YCr4C4 (I4/m)

The starting structure is a guess, made by putting other elements into another crystal's structure, and relaxing or resizing it with learned potentials.

The geometry is from PBEsol (VASP, 520 eV cutoff) under symmetry constraints. Values from the machine-learned potential SevenNet-0 and r2SCAN (VASP) follow a separate relaxation.

Computing times, on virtual CPUs of a shared Intel Xeon server
Method | k-points | One run
PBEsol (VASP) | 10×10×10 | not given
r2SCAN (VASP) | 10×10×10 | not given
SevenNet-0 | n/a | under 1 s on 1 CPU
PBEsol+DMFT (w2dynamics) | 12×12×12 | 13 min on 8 CPUs
One run is the wall time to compute the 9-atom cell from scratch, at fixed geometry with those k-points, plus any analysis of its bands, orbitals and charges, which differs between methods. DMFT's k-points and times are for primitive cells, which can have fewer atoms, and one run covers its bands and all the iterations of its loop.

The formation energy's elemental references include diamond-cubic C. The density of states is a broadened average over interpolated bands, and can be 20% or more from the value at the Fermi level itself. The spins were started parallel, and another order may lie lower.

data_YCr4C4
_symmetry_space_group_name_H-M 'I4/m'
_symmetry_Int_Tables_number 87
_cell_length_a 7.726
_cell_length_b 7.726
_cell_length_c 3.157
_cell_angle_alpha 90
_cell_angle_beta 90
_cell_angle_gamma 90
loop_
_atom_site_label
_atom_site_fract_x
_atom_site_fract_y
_atom_site_fract_z
C1 0.4012 0.2561 0
Cr1 0.1804 0.366 0
Y1 0 0 0

At 0 K, SevenNet-0 finds no imaginary vibration in a supercell of 72 atoms.

Property | PBEsol | SevenNet-0 | r2SCAN
Formation energy (eV/atom) | −0.270 | −0.304 | n/a
Spin moment per atom (μB) | 0.03 | n/a | 0.42
Volume per atom (Å³) | 10.47 | 10.74 | n/a
Bulk modulus (GPa) | n/a | 166 | n/a
Density of states at E_F (states/eV per atom) | 0.84 | n/a | 0.49

It has no band gap in PBEsol, and the states at the Fermi level are mainly Cr d. With 13×13×13 k-points in place of 10×10×10, PBEsol gives a spin moment per atom of 0.00 μB. Dynamical mean-field theory (PBEsol+DMFT in w2dynamics; U = 4.5 eV and J = 0.7 eV on Cr d) describes the paramagnet at 600 K. Such results depend on U and J. The paramagnet is a Fermi liquid. It has a mass enhancement of 1.3 and no large unscreened d moment.